Relaxed structures: Pm-3m HoRh(110) on Fm-3m Au(110)

3 cells of HoRh(110) on 4 of Au(110), with [1-11] along [1-10]; the film is strained by −0.5% and −0.5% in the plane and +0.7% along its normal. The learned potential PET-MAD placed the film on the substrate, for up to three pairs of terminations. DFT then relaxed up to 6 Å on each side of the interface, with the rest of the substrate held and the rest of the film rigid, and the same atoms of each slab alone.

The interface (32 Au, 15 Ho and 15 Rh atoms), relaxed in r2SCAN+rVV10:
62
Lattice="5.8147 0 0 0 8.2232 0 0 0 35.84" pbc="T T F"
Au 1.46 2.052 6.865
Au 4.367 2.052 6.865
Au 1.46 6.164 6.865
Au 4.367 6.164 6.865
Au 0.004 4.108 8.124
Au 2.912 4.108 8.124
Au 0.004 8.22 8.124
Au 2.912 8.22 8.124
Au 1.458 2.054 9.708
Au 4.365 2.054 9.708
Au 1.458 6.166 9.708
Au 4.365 6.166 9.708
Au 0.002 0.001 11.122
Au 2.909 0.001 11.122
Au 0.002 4.112 11.122
Au 2.909 4.112 11.122
Au 1.46 2.048 12.598
Au 4.349 2.067 12.599
Au 1.452 6.16 12.59
Au 4.36 6.178 12.589
Au 5.808 0.068 14.021
Au 5.811 4.049 14.021
Au 2.927 0.023 14.056
Au 2.878 4.092 14.056
Au 4.4 6.063 15.456
Au 1.398 6.277 15.456
Au 1.514 2.062 15.63
Au 4.28 2.053 15.633
Au 0.052 0.073 16.886
Au 5.744 4.043 16.886
Au 2.706 4.388 17.002
Au 3.089 7.948 17.006
Ho 5.799 6.17 18.854
Ho 1.738 0.845 19.127
Ho 4.054 3.272 19.126
Rh 2.899 6.166 19.226
Rh 4.652 0.62 19.281
Rh 1.141 3.497 19.28
Rh 2.895 2.06 21.537
Ho 1.939 4.833 21.488
Rh 4.861 4.79 21.481
Ho 3.849 7.509 21.489
Rh 0.927 7.552 21.481
Ho 5.802 2.06 21.593
Ho 1.925 0.689 23.904
Rh 4.833 0.689 23.904
Rh 0.956 3.43 23.904
Ho 3.864 3.43 23.904
Rh 2.894 6.172 23.904
Ho 5.802 6.172 23.904
Ho 5.804 2.062 26.331
Ho 1.927 4.803 26.331
Ho 3.866 7.544 26.331
Rh 2.896 2.059 26.416
Rh 4.834 4.8 26.416
Rh 0.958 7.541 26.416
Rh 4.837 0.688 28.565
Rh 0.961 3.429 28.565
Rh 2.899 6.17 28.565
Ho 1.926 0.693 28.84
Ho 3.864 3.434 28.84
Ho 5.803 6.175 28.84

The strained slab of Pm-3m HoRh(110) alone (15 Ho and 15 Rh atoms), relaxed in r2SCAN+rVV10:
30
Lattice="5.8147 0 0 0 8.2232 0 0 0 23.04" pbc="T T F"
Ho 1.923 0.693 6.672
Ho 3.861 3.434 6.672
Ho 5.8 6.175 6.672
Rh 4.832 0.691 6.947
Rh 0.955 3.432 6.947
Rh 2.894 6.173 6.947
Rh 2.892 2.062 9.083
Ho 5.799 2.062 9.129
Ho 1.923 4.804 9.129
Rh 4.83 4.803 9.083
Rh 0.954 7.544 9.083
Ho 3.861 7.545 9.129
Ho 1.923 0.692 11.518
Rh 4.83 0.692 11.518
Rh 0.954 3.433 11.518
Ho 3.861 3.433 11.518
Rh 2.892 6.174 11.518
Ho 5.799 6.174 11.518
Ho 5.801 2.064 13.945
Ho 1.925 4.805 13.945
Ho 3.863 7.546 13.945
Rh 2.893 2.061 14.03
Rh 4.832 4.802 14.03
Rh 0.955 7.543 14.03
Rh 4.835 0.69 16.179
Rh 0.958 3.431 16.179
Rh 2.896 6.172 16.179
Ho 1.923 0.695 16.455
Ho 3.862 3.436 16.455
Ho 5.8 6.178 16.455
